Relaxed crystal structures

YAg2In (Fm-3m), relaxed in PBE:
{"group": "Fm-3m", "cell": {"a": 7.009}, "sites": [["Y", "4a", 0, 0, 0], ["Ag", "8c", 0.25, 0.25, 0.25], ["In", "4b", 0.5, 0.5, 0.5]]}

YPt2In (P63/mmc), relaxed in PBE:
{"group": "P6_3/mmc", "cell": {"a": 4.59, "c": 9.034}, "sites": [["Y", "2c", "1/3", "2/3", 0.25], ["In", "2a", 0, 0, 0], ["Pt", "4f", "1/3", "2/3", 0.5914]]}

YAu4In (F-43m), relaxed in PBE:
{"group": "F-43m", "cell": {"a": 7.924}, "sites": [["Y", "4a", 0, 0, 0], ["In", "4c", 0.25, 0.25, 0.25], ["Au", "16e", 0.625, 0.625, 0.625]]}

YAu6In (Pmm2), relaxed in PBE:
{"group": "Pmm2", "cell": {"a": 5.901, "b": 5.06, "c": 5.235}, "sites": [["Y", "1a", 0, 0, 0.665], ["Au", "1c", 0.5, 0, 0.669], ["Au", "2e", 0.257, 0, 0.1658], ["In", "1d", 0.5, 0.5, 0.3542], ["Au", "1b", 0, 0.5, 0.346], ["Au", "2f", 0.2494, 0.5, 0.8496]]}

YAu8In (P4/m), relaxed in PBE:
{"group": "P4/m", "cell": {"a": 6.756, "c": 4.215}, "sites": [["Y", "1a", 0, 0, 0], ["In", "1d", 0.5, 0.5, 0.5], ["Au", "4j", 0.1972, 0.4038, 0], ["Au", "4k", 0.6983, 0.8946, 0.5]]}

YAuIn (P-62m), relaxed in PBE:
{"group": "P-62m", "cell": {"a": 7.819, "c": 3.947}, "sites": [["Y", "3f", 0.5976, 0, 0], ["In", "3g", 0.2631, 0, 0.5], ["Au", "2d", "1/3", "2/3", 0.5], ["Au", "1a", 0, 0, 0]]}

YAu6In (P4/mmm), relaxed in PBE:
{"group": "P4/mmm", "cell": {"a": 4.28, "c": 8.579}, "sites": [["Y", "1a", 0, 0, 0], ["In", "1d", 0.5, 0.5, 0.5], ["Au", "1c", 0.5, 0.5, 0], ["Au", "1b", 0, 0, 0.5], ["Au", "4i", 0, 0.5, 0.2514]]}

YAu6Cd (P4/mmm), relaxed in PBE:
{"group": "P4/mmm", "cell": {"a": 4.296, "c": 8.442}, "sites": [["Y", "1a", 0, 0, 0], ["Cd", "1d", 0.5, 0.5, 0.5], ["Au", "1c", 0.5, 0.5, 0], ["Au", "1b", 0, 0, 0.5], ["Au", "4i", 0, 0.5, 0.2544]]}

YPd6In (P4/mmm), relaxed in PBE:
{"group": "P4/mmm", "cell": {"a": 4.177, "c": 7.856}, "sites": [["Y", "1a", 0, 0, 0], ["In", "1d", 0.5, 0.5, 0.5], ["Pd", "1c", 0.5, 0.5, 0], ["Pd", "1b", 0, 0, 0.5], ["Pd", "4i", 0, 0.5, 0.2577]]}

YNi4In (F-43m), relaxed in PBE:
{"group": "F-43m", "cell": {"a": 7.063}, "sites": [["Y", "4a", 0, 0, 0], ["In", "4c", 0.25, 0.25, 0.25], ["Ni", "16e", 0.6241, 0.6241, 0.6241]]}

YAu8In (Pm), relaxed in PBE:
{"group": "Pm", "cell": {"a": 5.23, "b": 4.965, "c": 7.836, "beta": 109.18}, "sites": [["Y", "1a", 0, 0, 0], ["Au", "1a", 0.6001, 0, 0.2007], ["Au", "1a", 0.2143, 0, 0.4094], ["Au", "1a", 0.8038, 0, 0.5916], ["Au", "1a", 0.3998, 0, 0.7974], ["In", "1b", 0.8884, 0.5, 0.392], ["Au", "1b", 0.2783, 0.5, 0.1993], ["Au", "1b", 0.4906, 0.5, 0.5976], ["Au", "1b", 0.0756, 0.5, 0.7943], ["Au", "1b", 0.6641, 0.5, -0.0086]]}
